Relaxed structures from a DFT study of interstitial H near the interface of SiO2 on Si0.75Ge0.25(001) strained to Si

They can include metastable forms and reference structures, such as a clean host or a free molecule. Learned potentials proposed many of the starting structures, and made any amorphous part.

A periodic cell (Ge20H7O69Si113, net moment 1 μB), relaxed in HSE06:
209
Lattice="10.8886 0 0 0 10.8886 0 0.5327 0.1803 30.2467" pbc="T T T"
O 2.77 8.341 0.053
O 8.39 2.757 0.238
Si 1.496 7.363 0.352
Si 3.936 9.383 0.611
Si 1.295 1.306 0.708
Si 7.323 1.596 0.74
Si 4.504 4.048 0.658
Si 9.465 3.858 0.84
Si 7.46 7.396 0.773
Si 9.132 9.141 0.751
H 2.12 6.08 0.931
Si 5.566 8.217 1.919
Si 2.838 0.075 1.977
Si 8.321 5.551 1.999
Si 0.071 8.275 1.961
Si 5.774 2.746 2.067
Si 8.302 10.867 2.088
Si 0.053 2.633 2.157
Si 3.101 5.117 2.167
Si 4.245 1.426 3.324
Si 4.259 6.804 3.311
Si 1.491 9.576 3.337
Si 1.498 3.994 3.408
Si 7.018 4.172 3.423
Si 9.73 6.821 3.366
Si 6.855 9.557 3.388
Si 9.624 1.302 3.507
Si 2.877 8.187 4.655
Si 8.319 8.202 4.689
Si 2.904 2.731 4.758
Si 8.331 2.771 4.785
Ge 0.149 5.419 4.766
Ge 5.569 5.467 4.783
Ge 0.141 10.842 4.832
Ge 5.519 10.91 4.783
Ge 1.553 6.838 6.131
Si 4.173 9.498 6.143
Ge 1.551 1.367 6.187
Ge 6.945 1.413 6.168
Si 4.208 4.088 6.167
Si 9.685 4.059 6.19
Ge 6.998 6.851 6.165
Si 9.624 9.489 6.175
Si 5.564 2.76 7.547
Si 8.337 5.426 7.536
Si 2.884 5.45 7.545
Si 5.567 8.196 7.525
Si 11.014 8.159 7.519
Si 8.308 10.89 7.537
Si 0.149 2.723 7.561
Si 2.868 10.844 7.555
Si 4.201 1.381 8.867
Si 9.65 1.372 8.909
Si 1.53 4.072 8.893
Si 6.966 4.082 8.896
Si 4.221 6.835 8.905
Si 9.675 6.796 8.882
Si 1.489 9.497 8.893
Si 6.932 9.541 8.888
Si 8.308 8.164 10.208
Si 2.897 2.739 10.261
Si 8.312 2.744 10.286
Ge 5.585 5.438 10.281
Ge 11.023 5.408 10.271
Si 2.861 8.192 10.277
Ge 5.542 10.914 10.266
Ge 11.006 10.857 10.285
Si 9.606 9.471 11.635
Ge 1.544 1.37 11.667
Ge 6.905 1.418 11.703
Si 4.23 4.066 11.683
Si 9.665 4.066 11.693
Ge 1.529 6.789 11.682
Ge 6.987 6.833 11.685
Si 4.173 9.57 11.671
Si 11.046 2.718 13.03
Si 10.942 8.107 13
Si 5.56 8.236 12.98
Si 8.238 10.817 12.977
Si 2.926 5.423 13.063
Si 8.342 5.43 13.082
Si 2.867 10.903 13.122
Si 5.543 2.784 13.152
Si 9.62 1.289 14.234
Si 1.425 9.436 14.305
Si 1.559 4.051 14.39
Si 4.274 6.887 14.356
Si 6.882 9.524 14.409
Si 4.186 1.421 14.544
Si 6.982 4.137 14.486
Si 9.646 6.802 14.483
Si 10.898 10.752 15.574
Si 8.381 2.649 15.672
Si 2.809 8.157 15.682
Ge 11.094 5.41 15.787
Ge 5.773 5.743 15.826
Si 8.258 8.21 15.787
Si 3.019 2.969 15.927
Ge 5.584 10.917 15.88
O 1.062 0.869 16.323
Si 10.078 3.618 16.951
Si 7.303 1.164 17.123
Si 4.204 4.6 17.057
Si 1.814 6.571 17.098
Si 3.96 9.617 17.069
Si 9.407 9.749 17.063
Si 0.808 2.011 17.44
O 2.314 2.624 17.424
Ge 6.926 7.181 17.492
O 3.026 5.604 17.622
O 8.37 10.906 17.618
H 3.03 10.543 17.767
O 5.019 3.979 18.32
H 9.632 4.001 18.301
O 6.805 2.021 18.418
O 1.094 7.209 18.41
O 9.99 8.957 18.376
Si 5.323 8.575 18.6
O 11.207 1.257 18.783
Si 6.315 3.409 19.084
O 7.541 4.477 19.134
Si 10.626 7.674 19.139
O 9.584 6.422 19.174
Si 8.006 6.027 19.364
O 5.915 9.863 19.448
O 4.718 7.556 19.742
Si 10.913 1.258 20.365
O 5.83 3.111 20.579
O 11.035 8.154 20.626
O 9.321 1.197 20.714
O 0.657 2.614 20.937
O 7.741 6.331 20.948
Si 5.621 10.42 20.944
O 4.631 0.801 21.01
O 0.683 10.789 20.968
O 3.248 2.986 21.24
Si 4.543 7.685 21.35
Si 4.706 2.357 21.45
Si 10.908 9.446 21.586
O 7.022 10.908 21.555
O 1.585 4.973 21.666
O 3.027 7.274 21.722
Si 8.578 0.26 21.818
Si 1.781 3.355 21.816
O 4.914 9.211 21.767
O 9.326 9.716 21.817
O 5.511 6.687 22.156
Si 7.005 6.134 22.381
Si 2.328 6.089 22.568
O 6.974 4.584 22.863
O 5.213 2.548 22.977
O 0.73 9.161 22.997
O 8.733 0.953 23.26
O 1.548 2.823 23.319
O 3.473 5.277 23.369
O 7.686 7.012 23.559
O 1.341 6.716 23.672
Si 6.201 3.518 23.816
H 1.986 3.248 24.06
Si 0.632 8.071 24.179
O 10.002 7.71 24.5
O 7.217 2.579 24.644
Si 8.092 1.222 24.706
O 5.331 4.354 24.896
Si 3.926 5.136 24.901
Si 8.54 7.232 24.912
O 7.18 10.829 25.141
O 1.317 8.658 25.498
O 2.746 4.245 25.575
O 4.079 6.59 25.571
O 9.33 1.454 25.718
O 8.61 5.81 25.702
O 7.939 8.394 25.878
O 5.434 8.863 25.977
H 2.799 10.632 26.049
Si 6.88 9.591 26.149
O 0.728 2.763 26.408
Si 2.115 9.475 26.636
Si 4.53 7.696 26.662
Si 10.13 2.265 26.854
Si 2.008 3.63 26.872
O 9.284 3.615 27.184
Si 8.885 5.188 27.169
O 3.219 8.437 27.252
O 3.072 2.674 27.622
O 6.934 10.239 27.64
O 5.225 4.204 27.667
O 1.593 4.859 27.828
O 10.106 6.042 27.82
O 5.354 6.88 27.806
O 1.078 10.004 27.762
O 5.358 1.494 27.948
O 7.546 5.378 28.041
O 10.33 1.222 28.083
Si 4.543 2.853 28.261
Si 5.973 5.482 28.347
Si 6.18 0.309 28.705
Si 0.508 5.66 28.712
Si 11.016 10.814 28.788
O 1.225 7.002 29.276
O 9.922 9.795 29.423
H 7.737 7.301 29.588
O 5.156 10.282 29.559
O 7.254 1.04 29.657
O 4.445 3.108 29.857
O 10.908 4.68 29.891
H 2.377 2.447 29.999
O 5.746 5.378 29.955
O 0.977 0.398 30.073

A periodic cell (Ge20H7O69Si113, charge -1), relaxed in HSE06:
209
Lattice="10.8886 0 0 0 10.8886 0 0.5327 0.1803 30.2467" pbc="T T T"
O 2.815 8.213 0.174
O 8.303 2.722 0.3
H 1.629 4.286 0.488
Si 4.427 4.068 0.627
Si 1.638 7.118 0.567
Si 1.307 1.27 0.732
Si 3.951 9.309 0.671
Si 7.234 1.575 0.81
Si 7.445 7.391 0.835
Si 9.152 9.112 0.797
Si 9.411 3.81 0.86
Si 2.496 5.111 1.455
Si 2.834 0.032 2.007
Si 8.315 5.536 2.032
Si 0.117 8.217 1.998
Si 5.553 8.174 2.018
Si 5.691 2.792 2.111
Si 8.282 10.854 2.126
Si 0.05 2.62 2.167
Si 4.1 6.688 3.194
Si 1.5 4.064 3.331
Si 4.216 1.415 3.353
Si 9.714 6.825 3.404
Si 1.492 9.552 3.386
Si 6.844 9.551 3.421
Si 9.614 1.3 3.509
Si 6.99 4.181 3.458
Si 2.931 8.165 4.645
Si 2.891 2.79 4.728
Ge 5.508 5.518 4.743
Si 8.302 8.206 4.727
Ge 5.514 0.032 4.808
Si 8.328 2.777 4.794
Ge 0.17 5.43 4.772
Ge 0.132 10.848 4.843
Ge 1.567 6.866 6.13
Ge 1.531 1.418 6.16
Ge 6.943 1.427 6.184
Si 4.214 4.111 6.163
Si 9.682 4.081 6.189
Ge 6.955 6.85 6.162
Si 4.153 9.513 6.156
Si 9.62 9.5 6.196
Si 8.322 5.448 7.531
Si 2.879 5.464 7.546
Si 5.554 8.215 7.535
Si 11.019 8.172 7.528
Si 2.856 10.895 7.542
Si 0.138 2.745 7.568
Si 5.559 2.78 7.552
Si 8.302 10.902 7.553
Si 4.195 1.405 8.874
Si 9.645 1.389 8.92
Si 1.526 4.089 8.899
Si 6.964 4.1 8.902
Si 4.212 6.849 8.912
Si 9.667 6.812 8.882
Si 1.486 9.532 8.888
Si 6.925 9.552 8.9
Si 8.305 8.178 10.218
Si 2.892 2.759 10.272
Si 8.306 2.761 10.295
Ge 11.014 5.423 10.274
Ge 5.581 5.454 10.288
Si 2.855 8.217 10.275
Ge 5.532 10.929 10.271
Ge 11.001 10.874 10.294
Si 9.602 9.487 11.645
Ge 1.541 1.386 11.676
Ge 6.898 1.431 11.709
Si 4.226 4.085 11.693
Si 9.662 4.08 11.701
Ge 1.522 6.809 11.68
Ge 6.983 6.847 11.694
Si 4.168 9.584 11.68
Si 11.042 2.732 13.039
Si 10.939 8.122 13.01
Si 5.556 8.25 12.989
Si 8.233 10.833 12.988
Si 2.92 5.444 13.069
Si 8.338 5.443 13.091
Si 2.862 10.917 13.133
Si 5.536 2.797 13.162
Si 9.618 1.302 14.246
Si 1.422 9.45 14.317
Si 1.557 4.066 14.397
Si 4.27 6.902 14.367
Si 6.878 9.536 14.42
Si 6.978 4.147 14.495
Si 9.643 6.814 14.491
Si 4.181 1.432 14.557
Si 10.893 10.762 15.588
Si 8.374 2.66 15.684
Si 2.807 8.17 15.697
Ge 11.091 5.422 15.796
Ge 5.769 5.75 15.835
Si 8.254 8.219 15.798
Si 3.012 2.98 15.939
Ge 5.579 10.925 15.894
O 1.054 0.872 16.351
Si 10.072 3.631 16.959
Si 7.3 1.171 17.134
Si 4.2 4.609 17.067
Si 1.812 6.581 17.107
Si 3.963 9.62 17.09
Si 9.402 9.756 17.074
O 2.304 2.638 17.438
Si 0.798 2.024 17.456
Ge 6.928 7.181 17.504
O 3.024 5.614 17.636
O 8.367 10.914 17.633
H 3.037 10.544 17.798
O 5.015 3.987 18.332
H 9.632 4.017 18.312
O 6.8 2.025 18.433
O 1.092 7.217 18.421
O 9.985 8.965 18.39
Si 5.33 8.57 18.616
O 11.192 1.28 18.804
Si 6.309 3.413 19.096
O 7.538 4.478 19.148
O 9.583 6.428 19.19
Si 10.624 7.681 19.151
Si 8.005 6.028 19.381
O 5.928 9.855 19.466
O 4.736 7.549 19.764
Si 10.913 1.264 20.387
O 5.822 3.117 20.591
O 11.04 8.159 20.637
O 9.326 1.2 20.757
O 4.647 0.794 21.021
O 0.662 2.615 20.965
O 7.75 6.316 20.97
Si 5.635 10.412 20.962
O 0.692 10.791 20.973
O 3.251 2.967 21.276
Si 4.56 7.676 21.372
Si 4.715 2.348 21.471
Si 10.926 9.448 21.603
O 7.035 10.895 21.576
O 1.595 4.972 21.672
O 3.044 7.266 21.739
Si 1.785 3.356 21.845
O 4.928 9.204 21.786
O 9.346 9.715 21.847
Si 8.588 0.254 21.858
O 5.528 6.68 22.182
Si 7.021 6.118 22.409
Si 2.335 6.085 22.583
O 6.983 4.566 22.886
O 5.236 2.524 22.991
O 0.77 9.166 23.002
O 8.728 0.932 23.304
O 1.538 2.84 23.349
O 3.471 5.261 23.382
O 7.713 6.989 23.581
O 1.342 6.716 23.676
Si 6.211 3.499 23.843
H 1.96 3.268 24.098
Si 0.658 8.082 24.192
O 10.017 7.754 24.492
O 7.221 2.562 24.677
Si 8.102 1.207 24.76
O 5.324 4.335 24.903
Si 3.923 5.125 24.918
Si 8.578 7.224 24.931
O 7.199 10.815 25.211
O 1.359 8.656 25.505
O 2.736 4.253 25.597
O 4.091 6.585 25.565
O 9.354 1.454 25.747
O 8.697 5.804 25.707
O 7.954 8.368 25.899
O 5.448 8.84 26.013
H 2.839 10.6 26.129
Si 6.897 9.559 26.204
O 0.781 2.708 26.445
Si 4.55 7.659 26.689
Si 2.136 9.44 26.687
Si 10.17 2.246 26.893
Si 2.052 3.592 26.912
O 9.35 3.617 27.194
Si 8.983 5.201 27.189
O 3.232 8.383 27.287
O 3.163 2.645 27.589
O 5.352 4.132 27.649
O 6.963 10.162 27.708
O 10.224 6.057 27.797
O 5.39 6.812 27.79
O 1.07 9.957 27.785
O 5.398 1.401 27.915
O 1.635 4.781 27.905
O 7.631 5.403 28.042
O 10.343 1.187 28.11
Si 4.636 2.791 28.24
Si 6.052 5.433 28.345
Si 6.166 0.231 28.752
Si 0.547 5.593 28.787
Si 11.02 10.772 28.826
O 1.288 6.853 29.469
O 9.919 9.764 29.459
H 7.721 7.313 29.645
O 5.115 10.206 29.573
O 7.196 0.981 29.732
O 4.569 3.019 29.83
O 10.723 4.58 29.808
O 5.811 5.325 29.941
H 2.44 2.352 29.997
O 0.985 0.356 30.101

A periodic cell (Ge20H7O69Si113, charge -1), relaxed in HSE06:
209
Lattice="10.8886 0 0 0 10.8886 0 0.5327 0.1803 30.2467" pbc="T T T"
O 2.845 8.189 0.2
O 8.323 2.719 0.277
Si 1.705 7.075 0.64
Si 9.245 8.786 0.559
Si 4.434 4.099 0.659
Si 3.938 9.324 0.691
Si 1.284 1.294 0.75
Si 7.288 1.538 0.807
Si 9.424 3.789 0.874
Si 7.361 7.365 0.87
Si 2.847 5.395 1.879
Si 2.808 0.036 2.012
Si 8.298 5.518 2.007
Si 0.126 8.174 1.995
Si 5.532 8.211 2.035
Si 8.393 10.76 1.982
Si 5.702 2.745 2.073
Si 10.904 2.592 2.209
Si 4.222 1.396 3.345
Si 1.506 4.046 3.325
Si 4.176 6.772 3.32
Si 6.994 4.138 3.429
Si 9.709 6.794 3.375
Si 1.461 9.538 3.378
Si 6.909 9.58 3.375
Si 9.548 1.245 3.5
Si 2.88 2.749 4.724
Si 2.852 8.167 4.698
Si 8.31 8.189 4.694
Si 8.309 2.742 4.797
Ge 0.137 5.388 4.762
Ge 5.531 5.442 4.769
Ge 0.096 10.83 4.835
Ge 5.539 10.894 4.78
Ge 1.513 6.821 6.149
Ge 6.957 6.846 6.143
Si 4.168 9.499 6.142
Ge 1.509 1.386 6.151
Ge 6.921 1.406 6.19
Si 9.661 4.045 6.189
Si 4.183 4.075 6.173
Si 9.603 9.473 6.194
Si 8.305 5.426 7.52
Si 5.548 8.191 7.53
Si 10.988 8.15 7.54
Si 2.845 10.867 7.527
Si 11.011 2.717 7.566
Si 5.54 2.754 7.56
Si 2.86 5.442 7.551
Si 8.287 10.88 7.55
Si 4.175 1.378 8.873
Si 9.632 1.363 8.918
Si 1.507 4.063 8.899
Si 6.948 4.081 8.897
Si 4.201 6.829 8.908
Si 9.64 6.789 8.887
Si 1.477 9.508 8.882
Si 6.913 9.531 8.899
Si 8.287 8.158 10.222
Si 2.876 2.735 10.271
Si 8.295 2.743 10.289
Ge 5.569 5.435 10.286
Ge 10.996 5.402 10.271
Si 2.846 8.198 10.272
Ge 5.518 10.908 10.268
Ge 10.992 10.853 10.291
Si 9.59 9.469 11.641
Ge 1.526 1.366 11.677
Ge 6.884 1.415 11.703
Si 4.213 4.065 11.688
Si 9.647 4.062 11.7
Ge 1.508 6.791 11.673
Ge 6.967 6.83 11.697
Si 4.155 9.566 11.679
Si 11.03 2.718 13.039
Si 10.929 8.107 13.006
Si 5.543 8.236 12.991
Si 8.22 10.818 12.981
Si 2.908 5.428 13.062
Si 8.326 5.428 13.091
Si 2.851 10.901 13.132
Si 5.525 2.782 13.158
Si 9.603 1.288 14.24
Si 1.411 9.434 14.315
Si 1.546 4.054 14.394
Si 4.258 6.886 14.365
Si 6.867 9.526 14.418
Si 6.965 4.135 14.494
Si 9.633 6.803 14.488
Si 4.171 1.419 14.555
Si 10.884 10.753 15.58
Si 8.364 2.649 15.678
Si 2.798 8.157 15.694
Ge 11.083 5.414 15.793
Ge 5.761 5.745 15.836
Si 8.248 8.213 15.793
Si 3.006 2.973 15.935
Ge 5.569 10.917 15.895
O 1.048 0.871 16.33
Si 10.061 3.623 16.952
Si 7.291 1.167 17.134
Si 4.194 4.601 17.068
Si 1.804 6.571 17.107
Si 3.95 9.609 17.088
Si 9.395 9.753 17.07
Si 0.789 2.018 17.44
O 2.297 2.629 17.431
Ge 6.923 7.183 17.502
O 3.015 5.603 17.637
O 8.357 10.907 17.63
H 3.02 10.534 17.79
O 5.012 3.982 18.332
H 9.62 4.003 18.305
O 6.802 2.029 18.431
O 1.087 7.213 18.419
O 9.981 8.962 18.384
Si 5.327 8.575 18.616
O 11.178 1.269 18.782
Si 6.311 3.417 19.095
O 7.536 4.487 19.149
O 9.581 6.431 19.193
Si 10.622 7.684 19.15
Si 8.002 6.037 19.385
O 5.913 9.872 19.455
O 4.754 7.551 19.772
Si 10.912 1.277 20.369
O 5.832 3.123 20.592
O 11.04 8.174 20.631
O 9.329 1.219 20.75
O 0.668 2.636 20.92
O 4.644 0.811 21.023
O 7.748 6.336 20.972
Si 5.632 10.43 20.954
O 0.694 10.809 20.959
O 3.254 2.991 21.246
Si 4.569 7.692 21.38
Si 4.711 2.367 21.465
Si 10.931 9.467 21.593
O 7.038 10.908 21.556
O 1.597 4.992 21.651
O 3.049 7.285 21.733
Si 8.588 0.272 21.849
Si 1.785 3.375 21.812
O 4.928 9.224 21.782
O 9.352 9.736 21.842
O 5.54 6.713 22.205
Si 7.032 6.139 22.419
Si 2.332 6.103 22.569
O 6.986 4.581 22.874
O 5.215 2.557 22.989
O 0.786 9.19 22.986
O 8.716 0.952 23.295
O 1.533 2.845 23.309
O 3.471 5.284 23.367
O 7.738 6.988 23.599
O 1.327 6.731 23.654
Si 6.204 3.526 23.835
H 1.953 3.265 24.065
Si 0.671 8.109 24.179
O 10.025 7.812 24.494
Si 8.083 1.226 24.749
O 7.206 2.582 24.667
O 5.334 4.379 24.895
Si 3.921 5.146 24.904
Si 8.597 7.265 24.947
O 7.172 10.838 25.191
O 1.397 8.671 25.481
O 2.748 4.242 25.562
O 4.059 6.599 25.569
O 9.326 1.475 25.742
O 8.755 5.871 25.758
O 7.954 8.41 25.897
O 5.441 8.841 25.99
H 2.856 10.628 26.114
Si 6.876 9.585 26.191
O 0.773 2.716 26.346
Si 4.54 7.674 26.685
Si 2.146 9.472 26.672
Si 10.173 2.281 26.853
Si 2.036 3.583 26.858
O 9.374 3.655 27.182
Si 8.998 5.234 27.232
O 3.236 8.416 27.292
O 3.13 2.643 27.574
O 5.327 4.144 27.665
O 1.06 9.988 27.746
O 6.915 10.199 27.688
O 1.601 4.76 27.846
O 5.385 6.824 27.78
O 10.223 6.051 27.921
O 5.344 1.435 27.994
O 7.618 5.399 28.047
O 10.382 1.26 28.084
Si 4.577 2.828 28.268
Si 6.038 5.447 28.348
Si 6.151 0.251 28.77
Si 0.594 5.555 28.83
Si 11.028 10.83 28.792
O 9.877 9.901 29.409
O 1.517 6.684 29.518
O 5.127 10.206 29.605
O 7.202 0.997 29.72
H 7.571 7.286 29.695
O 4.426 3.134 29.847
O 10.888 4.513 29.897
O 5.784 5.348 29.946
O 1.065 0.399 30.023
H 2.4 2.485 30.113
H 10.16 7.659 30.061

A periodic cell (Ge20H7O69Si113, net moment 1 μB), relaxed in HSE06:
209
Lattice="10.8886 0 0 0 10.8886 0 0.5327 0.1803 30.2467" pbc="T T T"
O 2.815 8.224 0.168
O 8.327 2.717 0.291
H 1.76 4.369 0.534
Si 4.467 4.079 0.629
Si 1.643 7.14 0.577
Si 3.942 9.335 0.644
Si 1.306 1.285 0.729
Si 7.254 1.568 0.785
Si 7.474 7.38 0.794
Si 9.162 9.113 0.772
Si 9.434 3.801 0.859
Si 2.578 5.168 1.551
Si 5.588 8.208 1.943
Si 2.831 0.038 1.999
Si 8.323 5.53 2.014
Si 0.107 8.213 1.995
Si 5.707 2.767 2.095
Si 8.289 10.846 2.109
Si 0.053 2.616 2.185
Si 4.218 1.409 3.345
Si 4.235 6.823 3.304
Si 1.496 4.056 3.356
Si 7.007 4.157 3.433
Si 9.711 6.814 3.399
Si 1.476 9.561 3.368
Si 6.853 9.55 3.421
Si 9.61 1.285 3.513
Si 2.885 2.765 4.733
Si 2.871 8.185 4.677
Si 8.3 8.194 4.72
Si 8.323 2.76 4.795
Ge 0.151 5.42 4.781
Ge 5.528 5.448 4.763
Ge 0.119 10.835 4.847
Ge 5.511 10.913 4.801
Ge 1.52 1.402 6.164
Ge 6.937 1.414 6.186
Si 4.19 4.083 6.179
Si 9.671 4.064 6.193
Ge 1.543 6.841 6.15
Ge 6.95 6.85 6.161
Si 4.159 9.511 6.161
Si 9.61 9.486 6.2
Si 8.308 5.431 7.531
Si 5.543 8.2 7.54
Si 11.004 8.163 7.538
Si 2.845 10.881 7.546
Si 11.018 2.732 7.571
Si 5.553 2.762 7.559
Si 2.871 5.451 7.559
Si 8.295 10.89 7.557
Si 4.186 1.39 8.879
Si 9.638 1.376 8.924
Si 1.515 4.074 8.905
Si 6.953 4.087 8.907
Si 4.205 6.837 8.921
Si 9.652 6.799 8.886
Si 1.477 9.519 8.894
Si 6.918 9.541 8.903
Si 8.295 8.166 10.222
Si 2.884 2.745 10.276
Si 8.299 2.75 10.298
Ge 5.574 5.443 10.295
Ge 11.002 5.411 10.277
Si 2.847 8.206 10.281
Ge 5.524 10.916 10.276
Ge 10.994 10.864 10.3
Si 9.594 9.476 11.647
Ge 1.533 1.375 11.682
Ge 6.89 1.421 11.712
Si 4.218 4.072 11.696
Si 9.652 4.069 11.706
Ge 1.511 6.799 11.682
Ge 6.976 6.837 11.7
Si 4.16 9.573 11.685
Si 11.035 2.723 13.043
Si 10.931 8.113 13.012
Si 5.549 8.241 12.994
Si 8.224 10.823 12.989
Si 2.911 5.435 13.069
Si 8.331 5.434 13.096
Si 2.856 10.907 13.137
Si 5.53 2.787 13.165
Si 9.609 1.292 14.246
Si 1.416 9.439 14.319
Si 1.55 4.058 14.399
Si 4.263 6.892 14.369
Si 6.872 9.529 14.423
Si 6.971 4.139 14.499
Si 9.637 6.806 14.495
Si 4.176 1.423 14.56
Si 10.888 10.756 15.587
Si 8.369 2.652 15.685
Si 2.803 8.162 15.698
Ge 11.086 5.415 15.799
Ge 5.764 5.746 15.838
Si 8.251 8.214 15.799
Si 3.009 2.975 15.939
Ge 5.573 10.918 15.898
O 1.052 0.875 16.332
Si 10.067 3.624 16.96
Si 7.294 1.167 17.138
Si 4.196 4.603 17.071
Si 1.807 6.575 17.11
Si 3.955 9.614 17.093
Si 9.4 9.753 17.078
O 2.302 2.631 17.434
Si 0.796 2.017 17.45
Ge 6.925 7.18 17.505
O 3.018 5.607 17.635
O 8.362 10.909 17.631
H 3.023 10.54 17.79
O 5.013 3.982 18.333
H 9.624 4.007 18.311
O 6.798 2.023 18.433
O 1.089 7.215 18.42
O 9.982 8.961 18.39
Si 5.327 8.571 18.62
O 11.189 1.264 18.791
Si 6.308 3.412 19.1
O 7.535 4.479 19.148
O 9.582 6.425 19.189
Si 10.623 7.679 19.154
Si 8.005 6.027 19.382
O 5.922 9.86 19.464
O 4.741 7.546 19.766
Si 10.913 1.263 20.376
O 5.823 3.117 20.594
O 11.04 8.16 20.638
O 9.327 1.199 20.745
O 0.662 2.619 20.94
O 4.646 0.796 21.026
O 7.748 6.324 20.968
Si 5.634 10.415 20.963
O 0.695 10.794 20.968
O 3.249 2.973 21.269
Si 4.561 7.678 21.375
Si 4.711 2.351 21.471
Si 10.93 9.453 21.6
O 7.037 10.894 21.574
O 1.591 4.975 21.67
O 3.044 7.268 21.737
Si 1.78 3.357 21.83
O 4.928 9.206 21.786
Si 8.59 0.257 21.851
O 9.351 9.721 21.853
O 5.529 6.685 22.19
Si 7.022 6.122 22.407
Si 2.333 6.087 22.578
O 6.987 4.569 22.879
O 5.226 2.535 22.994
O 0.781 9.172 22.997
O 8.732 0.946 23.294
O 1.527 2.834 23.332
O 3.472 5.263 23.377
O 7.718 6.984 23.586
O 1.346 6.718 23.679
Si 6.211 3.507 23.835
H 1.962 3.252 24.078
Si 0.664 8.089 24.184
O 10.022 7.768 24.49
Si 8.102 1.218 24.745
O 7.218 2.57 24.676
O 5.335 4.351 24.902
Si 3.929 5.13 24.908
Si 8.586 7.233 24.927
O 7.202 10.823 25.196
O 1.358 8.662 25.505
O 2.752 4.243 25.591
O 4.082 6.586 25.57
O 9.346 1.467 25.745
O 8.722 5.822 25.722
O 7.957 8.373 25.898
O 5.449 8.846 25.991
H 2.839 10.62 26.105
Si 6.897 9.566 26.181
O 0.778 2.717 26.436
Si 4.549 7.673 26.674
Si 2.144 9.458 26.668
Si 10.167 2.257 26.881
Si 2.05 3.599 26.896
O 9.359 3.63 27.21
Si 8.98 5.21 27.198
O 3.24 8.408 27.282
O 3.144 2.654 27.611
O 5.327 4.157 27.656
O 6.95 10.172 27.689
O 5.388 6.838 27.791
O 1.091 9.978 27.785
O 5.395 1.433 27.925
O 1.637 4.801 27.881
O 10.202 6.061 27.862
O 7.62 5.403 28.042
O 10.343 1.2 28.104
Si 4.62 2.815 28.243
Si 6.042 5.456 28.334
Si 6.167 0.247 28.728
Si 0.56 5.589 28.79
Si 11.03 10.791 28.808
O 9.936 9.771 29.445
O 1.323 6.831 29.493
H 7.737 7.307 29.608
O 5.111 10.232 29.562
O 7.21 0.977 29.715
O 4.55 3.055 29.84
O 10.818 4.553 29.846
O 5.808 5.353 29.941
H 2.438 2.39 30.015
O 0.978 0.383 30.098
